Relaxed structures from a DFT study of the asymmetric 45.0° tilt grain boundary about [110], (-2 2 7)/(-5 5 3) in CsCl-type RuAl

They can include metastable forms and reference structures, such as a clean host or a free molecule. Learned potentials proposed many of the starting structures, and made any amorphous part.

A form of the boundary (246 Al and 246 Ru atoms), relaxed in r2SCAN:
492
Lattice="8.4373 0 0.0007 2.1093 16.0635 0.0019 4.2067 -5.2532 48.8282" pbc="T T T"
Al 1.055 8.032 0
Al 5.273 8.032 0
Ru 3.164 3.518 0.192
Ru 7.382 3.516 0.195
Al 3.164 15.078 0.396
Al 7.383 15.076 0.397
Ru 5.274 10.572 0.592
Ru 9.492 10.572 0.592
Al 3.164 6.054 0.788
Al 7.383 6.052 0.786
Ru 1.054 1.544 0.987
Ru 5.274 1.543 0.986
Al 5.274 13.108 1.184
Al 9.492 13.107 1.184
Ru 3.165 8.598 1.375
Ru 7.383 8.597 1.373
Al 1.054 4.08 1.573
Al 5.274 4.08 1.574
Ru 5.273 15.64 1.775
Ru 9.493 15.639 1.775
Al 3.164 11.137 1.967
Al 7.384 11.133 1.97
Ru 5.273 6.619 2.158
Ru 9.493 6.619 2.158
Al 3.164 2.11 2.364
Al 7.383 2.109 2.366
Ru 3.165 13.668 2.567
Ru 7.383 13.666 2.569
Al 5.275 9.161 2.751
Al 9.491 9.161 2.751
Ru 3.164 4.644 2.947
Ru 7.383 4.645 2.95
Al 1.056 0.135 3.164
Al 5.273 0.136 3.16
Ru 5.274 11.696 3.351
Ru 9.493 11.695 3.351
Al 3.164 7.192 3.529
Al 7.383 7.194 3.523
Ru 1.055 2.67 3.742
Ru 5.274 2.671 3.743
Al 5.273 14.237 3.947
Al 9.494 14.234 3.946
Ru 3.165 9.732 4.129
Ru 7.384 9.728 4.136
Al 5.271 5.208 4.325
Al 9.495 5.207 4.325
Ru 3.165 0.702 4.54
Ru 7.383 0.7 4.538
Al 3.165 12.256 4.737
Al 7.384 12.253 4.742
Ru 5.278 7.753 4.906
Ru 9.488 7.752 4.907
Al 3.165 3.231 5.12
Al 7.384 3.231 5.122
Ru 3.164 14.792 5.342
Ru 7.384 14.796 5.335
Al 5.276 10.277 5.526
Al 9.491 10.277 5.527
Ru 3.165 5.798 5.684
Ru 7.384 5.797 5.672
Al 1.056 1.26 5.921
Al 5.273 1.261 5.923
Ru 5.274 12.824 6.099
Ru 9.494 12.825 6.1
Al 3.164 8.326 6.273
Al 7.383 8.317 6.303
Ru 5.276 3.799 6.491
Ru 9.492 3.799 6.491
Al 3.166 -0.705 6.718
Al 7.382 -0.701 6.717
Ru 3.165 10.838 6.895
Ru 7.384 10.837 6.906
Al 5.28 6.337 7.065
Al 9.487 6.337 7.066
Ru 3.164 1.809 7.319
Ru 7.384 1.812 7.309
Al 3.164 13.366 7.505
Al 7.385 13.379 7.489
Ru 5.272 8.833 7.691
Ru 9.495 8.833 7.692
Al 3.164 4.386 7.75
Al 7.384 4.409 7.754
Ru 1.054 -0.139 8.124
Ru 5.276 -0.135 8.129
Al 5.273 11.402 8.235
Al 9.497 11.407 8.235
Ru 3.165 6.862 8.469
Ru 7.384 6.878 8.476
Al 5.273 2.341 8.666
Al 9.494 2.34 8.666
Ru 5.274 13.929 8.859
Ru 9.494 13.94 8.862
Al 3.166 9.374 9.042
Al 7.383 9.385 9.087
Ru 5.206 4.874 9.29
Ru 9.561 4.872 9.291
Al 3.161 0.402 9.592
Al 7.386 0.433 9.6
Ru 3.168 11.873 9.701
Ru 7.386 11.942 9.671
Ru 3.166 3.074 9.89
Ru 7.383 3.088 9.854
Al 5.295 7.395 9.897
Al 9.473 7.394 9.897
Al 3.166 14.476 10.182
Al 7.382 14.49 10.189
Ru 5.229 9.975 10.374
Ru 9.538 9.973 10.371
Al 7.383 5.476 10.489
Ru 3.165 5.508 10.646
Al 5.257 12.396 10.904
Al 9.517 12.391 10.9
Ru 5.264 1.115 11.033
Ru 9.502 1.121 11.032
Ru 3.165 7.893 11.283
Ru 7.384 7.913 11.409
Al 7.383 10.535 11.74
Ru 5.266 14.685 11.655
Ru 9.5 14.676 11.653
Ru 5.242 4.031 11.842
Ru 9.525 4.03 11.845
Al 3.164 2.514 12.093
Al 7.384 2.492 12.053
Ru 3.164 10.432 12.336
Al 5.248 8.839 12.409
Al 9.519 8.842 12.409
Al 5.275 -0.732 12.767
Al 9.491 -0.692 12.773
Al 7.383 5.385 13.037
Al 3.164 5.35 13.076
Ru 7.382 12.819 13.161
Ru 3.176 0.531 13.334
Ru 7.371 0.529 13.329
Ru 5.271 6.667 13.379
Ru 9.495 6.67 13.377
Al 5.202 11.557 13.385
Al 9.563 11.559 13.385
Al 5.276 1.931 13.733
Al 9.489 1.926 13.737
Ru 3.164 13.068 13.66
Al 3.164 8.092 14.037
Al 7.383 8.064 14.051
Ru 7.384 3.269 14.337
Ru 3.161 3.257 14.382
Al 5.287 14.341 14.444
Al 9.479 14.342 14.443
Ru 5.244 9.454 14.729
Ru 9.52 9.455 14.729
Al 5.274 4.603 14.878
Al 9.491 4.609 14.872
Ru 5.275 -0.289 15.164
Ru 9.491 -0.276 15.169
Al 3.163 10.888 15.169
Al 7.382 10.895 15.171
Ru 3.163 5.962 15.473
Ru 7.383 5.952 15.46
Ru 5.292 12.214 15.746
Ru 9.472 12.215 15.746
Al 3.161 1.079 15.772
Al 7.387 1.093 15.762
Al 5.278 7.269 16.001
Al 9.487 7.27 16
Ru 5.273 2.437 16.257
Ru 9.493 2.451 16.261
Al 11.6 13.551 16.327
Al 7.382 13.565 16.396
Ru 7.382 8.711 16.535
Ru 3.164 8.683 16.596
Al 3.169 3.795 16.888
Al 7.378 3.789 16.866
Ru 3.164 -1.145 17.006
Ru 7.38 -1.141 17.003
Al 5.275 10.062 17.226
Al 9.49 10.061 17.226
Ru 5.277 5.149 17.422
Ru 9.487 5.152 17.422
Al 9.491 0.261 17.649
Al 5.272 0.254 17.652
Ru 7.382 11.419 17.741
Ru 11.601 11.417 17.735
Al 3.164 6.515 17.993
Al 7.381 6.531 17.97
Ru 3.163 1.608 18.245
Ru 7.382 1.611 18.241
Al 5.272 12.749 18.343
Al 9.493 12.75 18.341
Ru 5.271 7.871 18.552
Ru 9.492 7.87 18.551
Al 5.273 2.97 18.782
Al 9.49 2.972 18.787
Ru 9.491 -1.946 18.934
Ru 5.273 -1.946 18.957
Al 3.162 9.238 19.126
Al 7.382 9.237 19.109
Ru 3.162 4.333 19.386
Ru 7.382 4.341 19.374
Al 7.384 -0.586 19.549
Al 3.161 -0.588 19.551
Ru 5.271 10.592 19.734
Ru 9.49 10.591 19.733
Al 5.27 5.699 19.939
Al 9.492 5.699 19.939
Ru 5.272 0.781 20.157
Ru 9.489 0.783 20.157
Al 7.381 11.941 20.3
Al 11.599 11.944 20.292
Ru 3.162 7.056 20.519
Ru 7.38 7.059 20.504
Al 3.162 2.147 20.747
Al 7.381 2.152 20.744
Ru 5.271 13.3 20.896
Ru 9.49 13.301 20.894
Al 5.27 8.411 21.086
Al 9.49 8.411 21.085
Ru 5.271 3.511 21.311
Ru 9.489 3.511 21.313
Al 5.271 -1.404 21.492
Al 9.49 -1.404 21.481
Ru 7.38 9.767 21.667
Ru 11.598 9.771 21.673
Al 3.161 4.872 21.898
Al 7.38 4.874 21.892
Ru 3.161 -0.043 22.087
Ru 7.381 -0.04 22.085
Al 5.271 11.127 22.27
Al 9.488 11.127 22.267
Ru 5.27 6.233 22.464
Ru 9.489 6.233 22.465
Al 5.272 1.327 22.678
Al 9.488 1.327 22.678
Ru 7.379 12.487 22.847
Ru 11.598 12.488 22.844
Al 7.379 7.591 23.04
Al 11.598 7.591 23.046
Ru 3.161 2.683 23.259
Ru 7.38 2.687 23.261
Al 3.161 -2.22 23.441
Al 7.379 -2.219 23.439
Ru 5.269 8.948 23.625
Ru 9.488 8.948 23.624
Al 5.269 4.048 23.834
Al 9.49 4.049 23.836
Ru 5.27 -0.857 24.028
Ru 9.488 -0.857 24.024
Al 7.378 10.31 24.206
Al 11.597 10.312 24.207
Ru 3.16 5.408 24.414
Ru 7.379 5.408 24.414
Al 3.16 0.504 24.622
Al 7.379 0.505 24.622
Ru 5.269 11.673 24.804
Ru 9.487 11.672 24.801
Al 5.267 6.767 24.993
Al 9.488 6.767 24.995
Ru 5.269 1.868 25.204
Ru 9.488 1.868 25.204
Al 7.378 13.034 25.39
Al 11.596 13.035 25.388
Ru 7.377 8.128 25.568
Ru 11.596 8.133 25.569
Al 3.159 3.224 25.782
Al 7.378 3.225 25.788
Ru 3.159 -1.673 25.985
Ru 7.378 -1.672 25.981
Al 5.269 9.488 26.15
Al 9.485 9.489 26.15
Ru 5.268 4.582 26.363
Ru 9.487 4.583 26.364
Al 5.269 -0.312 26.561
Al 9.486 -0.311 26.559
Ru 7.376 10.856 26.743
Ru 11.596 10.858 26.742
Al 7.377 5.942 26.937
Al 11.596 5.944 26.93
Ru 3.159 1.045 27.155
Ru 7.377 1.048 27.161
Al 5.268 12.22 27.347
Al 9.486 12.219 27.336
Ru 5.268 7.304 27.516
Ru 9.486 7.305 27.517
Al 5.267 2.405 27.743
Al 9.487 2.405 27.742
Ru 5.267 -2.486 27.934
Ru 9.487 -2.484 27.933
Al 7.376 8.664 28.084
Al 11.595 8.668 28.082
Ru 7.377 3.756 28.325
Ru 11.595 3.76 28.309
Al 3.158 -1.128 28.537
Al 7.376 -1.126 28.528
Ru 5.268 10.032 28.671
Ru 9.485 10.034 28.671
Al 5.265 5.117 28.889
Al 9.487 5.117 28.89
Ru 5.267 0.225 29.096
Ru 9.486 0.224 29.095
Al 7.373 11.401 29.279
Al 11.596 11.403 29.278
Ru 11.595 6.483 29.443
Ru 7.375 6.475 29.455
Al 7.376 1.578 29.72
Al 11.595 1.578 29.702
Ru 5.266 12.761 29.894
Ru 9.484 12.761 29.871
Al 5.267 7.844 30.041
Al 9.484 7.845 30.046
Ru 5.265 2.945 30.277
Ru 9.486 2.945 30.276
Al 5.264 -1.934 30.487
Al 9.485 -1.933 30.485
Ru 7.375 9.205 30.588
Ru 11.594 9.207 30.583
Al 11.593 4.301 30.835
Al 7.376 4.284 30.858
Ru 3.156 -0.601 31.093
Ru 7.375 -0.604 31.088
Al 5.266 10.555 31.18
Al 9.485 10.561 31.177
Ru 5.27 5.664 31.406
Ru 9.48 5.666 31.406
Al 5.267 0.754 31.603
Al 9.482 0.754 31.603
Ru 7.377 11.957 31.826
Ru 11.593 11.961 31.822
Al 11.588 7.02 31.94
Al 7.379 7.026 31.963
Ru 11.593 2.132 32.233
Ru 7.375 2.104 32.293
Al 7.375 -2.749 32.432
Al 3.157 -2.736 32.501
Ru 5.264 8.365 32.567
Ru 9.484 8.378 32.571
Al 5.27 3.545 32.828
Al 9.479 3.547 32.827
Ru 5.285 -1.399 33.082
Ru 9.466 -1.399 33.082
Al 7.37 9.723 33.066
Al 11.596 9.737 33.056
Ru 7.374 4.863 33.369
Ru 11.594 4.853 33.355
Al 7.375 -0.079 33.657
Al 11.594 -0.073 33.66
Ru 5.266 11.091 33.659
Ru 9.482 11.104 33.665
Al 9.483 6.212 33.95
Al 5.266 6.207 33.956
Ru 5.237 1.361 34.1
Ru 9.513 1.362 34.099
Al 5.278 -3.527 34.385
Al 9.47 -3.525 34.385
Ru 11.596 7.558 34.447
Ru 7.373 7.546 34.492
Al 11.593 2.723 34.791
Al 7.374 2.752 34.777
Al 5.268 8.89 35.092
Al 9.481 8.884 35.095
Ru 11.594 -2.253 35.169
Al 5.194 -0.744 35.443
Al 9.555 -0.742 35.443
Ru 9.486 4.148 35.45
Ru 5.262 4.146 35.451
Ru 7.386 10.287 35.5
Ru 11.581 10.284 35.495
Ru 7.375 -2.003 35.667
Al 7.374 5.43 35.791
Al 11.593 5.465 35.753
Al 5.266 11.508 36.056
Al 9.482 11.548 36.062
Al 5.238 1.974 36.42
Al 9.509 1.976 36.419
Ru 11.593 0.383 36.493
Al 11.593 8.301 36.735
Al 7.373 8.324 36.776
Ru 5.232 6.785 36.983
Ru 9.515 6.785 36.986
Al 7.374 0.281 37.088
Ru 5.257 -3.86 37.175
Ru 9.491 -3.869 37.174
Ru 7.373 2.902 37.419
Ru 11.592 2.923 37.545
Ru 5.255 9.694 37.797
Ru 9.493 9.701 37.795
Al 5.24 -1.576 37.928
Al 9.5 -1.581 37.925
Ru 11.592 5.307 38.182
Al 7.374 5.34 38.339
Ru 5.219 0.843 38.457
Ru 9.528 0.841 38.455
Al 7.375 -3.674 38.639
Al 11.591 -3.661 38.646
Al 5.285 3.421 38.931
Al 9.462 3.42 38.931
Ru 11.591 7.742 38.939
Ru 7.374 7.727 38.974
Ru 11.589 -1.058 39.127
Ru 7.372 -1.126 39.157
Al 7.371 10.383 39.228
Al 11.596 10.413 39.237
Ru 5.196 5.943 39.537
Ru 9.551 5.942 39.539
Al 7.374 1.43 39.741
Al 11.591 1.442 39.787
Ru 5.263 -3.124 39.966
Ru 9.483 -3.113 39.97
Al 5.263 8.476 40.162
Al 9.484 8.475 40.163
Ru 7.373 3.938 40.353
Ru 11.592 3.954 40.36
Al 5.26 -0.592 40.593
Al 9.484 -0.587 40.594
Ru 9.481 10.951 40.7
Ru 13.703 10.954 40.705
Ru 5.262 1.982 41.137
Ru 9.485 1.983 41.137
Al 7.373 6.406 41.075
Al 11.593 6.43 41.078
Al 7.372 -2.564 41.339
Al 11.593 -2.55 41.324
Ru 7.373 9.003 41.52
Ru 11.593 9.007 41.509
Al 5.27 4.478 41.763
Al 9.477 4.478 41.763
Ru 7.373 -0.021 41.922
Ru 11.592 -0.023 41.933
Al 7.375 11.516 42.111
Al 11.591 11.52 42.11
Ru 5.265 7.017 42.337
Ru 9.481 7.016 42.338
Al 7.374 2.499 42.525
Al 11.593 2.489 42.555
Ru 5.263 -2.009 42.728
Ru 9.483 -2.008 42.729
Al 9.484 9.555 42.906
Al 13.701 9.556 42.907
Ru 11.592 5.017 43.144
Ru 7.373 5.018 43.157
Al 5.266 0.538 43.302
Al 9.481 0.539 43.302
Ru 7.373 -3.98 43.493
Ru 11.593 -3.977 43.487
Al 7.373 7.585 43.707
Al 11.592 7.585 43.708
Ru 5.269 3.063 43.922
Ru 9.479 3.063 43.922
Al 7.373 -1.437 44.087
Al 11.592 -1.441 44.091
Ru 7.374 10.116 44.291
Ru 11.592 10.113 44.289
Al 5.262 5.608 44.503
Al 9.486 5.608 44.504
Ru 7.373 1.088 44.693
Ru 11.592 1.083 44.7
Al 5.263 -3.418 44.882
Al 9.485 -3.421 44.882
Ru 9.483 8.145 45.086
Ru 13.702 8.145 45.086
Al 7.374 3.622 45.306
Al 11.593 3.623 45.3
Ru 5.264 -0.88 45.477
Ru 9.483 -0.881 45.478
Al 9.484 10.68 45.668
Al 13.701 10.681 45.664
Ru 7.374 6.171 45.879
Ru 11.593 6.172 45.881
Al 5.266 1.655 46.078
Al 9.482 1.654 46.077
Ru 7.374 -2.85 46.259
Ru 11.592 -2.853 46.261
Al 7.374 8.706 46.462
Al 11.593 8.706 46.464
Ru 5.264 4.196 46.67
Ru 9.484 4.197 46.67
Al 7.373 -0.317 46.858
Al 11.593 -0.321 46.862
Ru 5.264 -4.824 47.054
Ru 9.484 -4.824 47.054
Al 9.483 6.735 47.255
Al 13.703 6.735 47.255
Ru 7.374 2.219 47.455
Ru 11.592 2.218 47.453
Al 5.265 -2.291 47.644
Al 9.483 -2.292 47.645
Ru 9.483 9.272 47.842
Ru 13.703 9.272 47.842
Al 7.374 4.763 48.043
Al 11.593 4.761 48.041
Ru 5.265 0.244 48.236
Ru 9.483 0.244 48.236
Al 7.374 -4.26 48.432
Al 11.593 -4.262 48.432
Ru 7.375 7.299 48.633
Ru 11.593 7.298 48.636
